Relaxed structures: RbK2H2F

In RbK2H2F, every K atom was replaced by Na or Ag. Each began in the structure of RbK2H2F, and the atoms and the lattice relaxed within its symmetry.

RbK2H2F (I4/mmm), relaxed in rSCAN (GPAW):
{"group": "I4/mmm", "cell": {"a": 3.974, "c": 16.798}, "sites": [["F", "2b", 0, 0, 0.5], ["H", "4e", 0, 0, 0.1699], ["K", "4e", 0, 0, 0.336], ["Rb", "2a", 0, 0, 0]]}

RbK2H2F (I4/mmm), relaxed in TM (VASP):
{"group": "I4/mmm", "cell": {"a": 3.955, "c": 16.72}, "sites": [["F", "2b", 0, 0, 0.5], ["H", "4e", 0, 0, 0.1702], ["K", "4e", 0, 0, 0.3356], ["Rb", "2a", 0, 0, 0]]}

RbK2H2F (I4/mmm), relaxed in optB88-vdW (CP2K):
{"group": "I4/mmm", "cell": {"a": 3.936, "c": 16.547}, "sites": [["F", "2b", 0, 0, 0.5], ["H", "4e", 0, 0, 0.1711], ["K", "4e", 0, 0, 0.3343], ["Rb", "2a", 0, 0, 0]]}

RbNa2H2F (I4/mmm), unstable to distortion according to a learned potential, relaxed in PBEsol (our DFT code):
{"group": "I4/mmm", "cell": {"a": 3.741, "c": 15.283}, "sites": [["F", "2b", 0, 0, 0.5], ["H", "4e", 0, 0, 0.1789], ["Na", "4e", 0, 0, 0.327], ["Rb", "2a", 0, 0, 0]]}

RbNa2H2F (I4/mmm), unstable to distortion according to a learned potential, relaxed in rSCAN (GPAW):
{"group": "I4/mmm", "cell": {"a": 3.756, "c": 15.272}, "sites": [["F", "2b", 0, 0, 0.5], ["H", "4e", 0, 0, 0.1791], ["Na", "4e", 0, 0, 0.3276], ["Rb", "2a", 0, 0, 0]]}

RbNa2H2F (I4/mmm), unstable to distortion according to a learned potential, relaxed in TM (VASP):
{"group": "I4/mmm", "cell": {"a": 3.736, "c": 15.141}, "sites": [["F", "2b", 0, 0, 0.5], ["H", "4e", 0, 0, 0.1796], ["Na", "4e", 0, 0, 0.3272], ["Rb", "2a", 0, 0, 0]]}

RbNa2H2F (I4/mmm), unstable to distortion according to a learned potential, relaxed in HSE06 (VASP):
{"group": "I4/mmm", "cell": {"a": 3.784, "c": 15.36}, "sites": [["F", "2b", 0, 0, 0.5], ["H", "4e", 0, 0, 0.1794], ["Na", "4e", 0, 0, 0.3265], ["Rb", "2a", 0, 0, 0]]}

RbNa2H2F (I4/mmm), unstable to distortion according to a learned potential, relaxed in optB88-vdW (CP2K):
{"group": "I4/mmm", "cell": {"a": 3.776, "c": 14.751}, "sites": [["F", "2b", 0, 0, 0.5], ["H", "4e", 0, 0, 0.1799], ["Na", "4e", 0, 0, 0.3261], ["Rb", "2a", 0, 0, 0]]}

RbAg2H2F (I4/mmm), unstable to distortion according to a learned potential, relaxed in PBEsol (our DFT code):
{"group": "I4/mmm", "cell": {"a": 3.602, "c": 15.079}, "sites": [["Ag", "4e", 0, 0, 0.2933], ["F", "2b", 0, 0, 0.5], ["H", "4e", 0, 0, 0.1781], ["Rb", "2a", 0, 0, 0]]}

RbAg2H2F (I4/mmm), unstable to distortion according to a learned potential, relaxed in rSCAN (GPAW):
{"group": "I4/mmm", "cell": {"a": 3.657, "c": 15.042}, "sites": [["Ag", "4e", 0, 0, 0.2943], ["F", "2b", 0, 0, 0.5], ["H", "4e", 0, 0, 0.1784], ["Rb", "2a", 0, 0, 0]]}

RbAg2H2F (I4/mmm), unstable to distortion according to a learned potential, relaxed in TM (VASP):
{"group": "I4/mmm", "cell": {"a": 3.597, "c": 14.628}, "sites": [["Ag", "4e", 0, 0, 0.3], ["F", "2b", 0, 0, 0.5], ["H", "4e", 0, 0, 0.1785], ["Rb", "2a", 0, 0, 0]]}

RbAg2H2F (I4/mmm), unstable to distortion according to a learned potential, relaxed in HSE06 (VASP):
{"group": "I4/mmm", "cell": {"a": 3.672, "c": 15.554}, "sites": [["Ag", "4e", 0, 0, 0.2942], ["F", "2b", 0, 0, 0.5], ["H", "4e", 0, 0, 0.1801], ["Rb", "2a", 0, 0, 0]]}

RbAg2H2F (I4/mmm), unstable to distortion according to a learned potential, relaxed in optB88-vdW (CP2K):
{"group": "I4/mmm", "cell": {"a": 3.708, "c": 14.703}, "sites": [["Ag", "4e", 0, 0, 0.299], ["F", "2b", 0, 0, 0.5], ["H", "4e", 0, 0, 0.1788], ["Rb", "2a", 0, 0, 0]]}

RbAg2H2F (I4/mmm), held on the lattice of RbK2H2F, relaxed in r2SCAN (our DFT code):
{"group": "I4/mmm", "cell": {"a": 3.989, "c": 16.875}, "sites": [["Ag", "4e", 0, 0, 0.2736], ["F", "2b", 0, 0, 0.5], ["H", "4e", 0, 0, 0.1745], ["Rb", "2a", 0, 0, 0]]}

RbAg2H2F (I4/mmm), held on the lattice of RbK2H2F, relaxed in PBEsol (our DFT code):
{"group": "I4/mmm", "cell": {"a": 3.96, "c": 16.757}, "sites": [["Ag", "4e", 0, 0, 0.2717], ["F", "2b", 0, 0, 0.5], ["H", "4e", 0, 0, 0.1728], ["Rb", "2a", 0, 0, 0]]}

RbAg2H2F (I4/mmm), held on the lattice of RbK2H2F, relaxed in rSCAN (GPAW):
{"group": "I4/mmm", "cell": {"a": 3.974, "c": 16.797}, "sites": [["Ag", "4e", 0, 0, 0.2736], ["F", "2b", 0, 0, 0.5], ["H", "4e", 0, 0, 0.1743], ["Rb", "2a", 0, 0, 0]]}

RbAg2H2F (I4/mmm), held on the lattice of RbK2H2F, relaxed in TM (VASP):
{"group": "I4/mmm", "cell": {"a": 3.956, "c": 16.721}, "sites": [["Ag", "4e", 0, 0, 0.2776], ["F", "2b", 0, 0, 0.5], ["H", "4e", 0, 0, 0.1761], ["Rb", "2a", 0, 0, 0]]}

RbAg2H2F (I4/mmm), held on the lattice of RbK2H2F, relaxed in HSE06 (VASP):
{"group": "I4/mmm", "cell": {"a": 4.015, "c": 16.989}, "sites": [["Ag", "4e", 0, 0, 0.2785], ["F", "2b", 0, 0, 0.5], ["H", "4e", 0, 0, 0.1784], ["Rb", "2a", 0, 0, 0]]}

RbAg2H2F (I4/mmm), held on the lattice of RbK2H2F, relaxed in optB88-vdW (CP2K):
{"group": "I4/mmm", "cell": {"a": 3.937, "c": 16.545}, "sites": [["Ag", "4e", 0, 0, 0.2808], ["F", "2b", 0, 0, 0.5], ["H", "4e", 0, 0, 0.1766], ["Rb", "2a", 0, 0, 0]]}
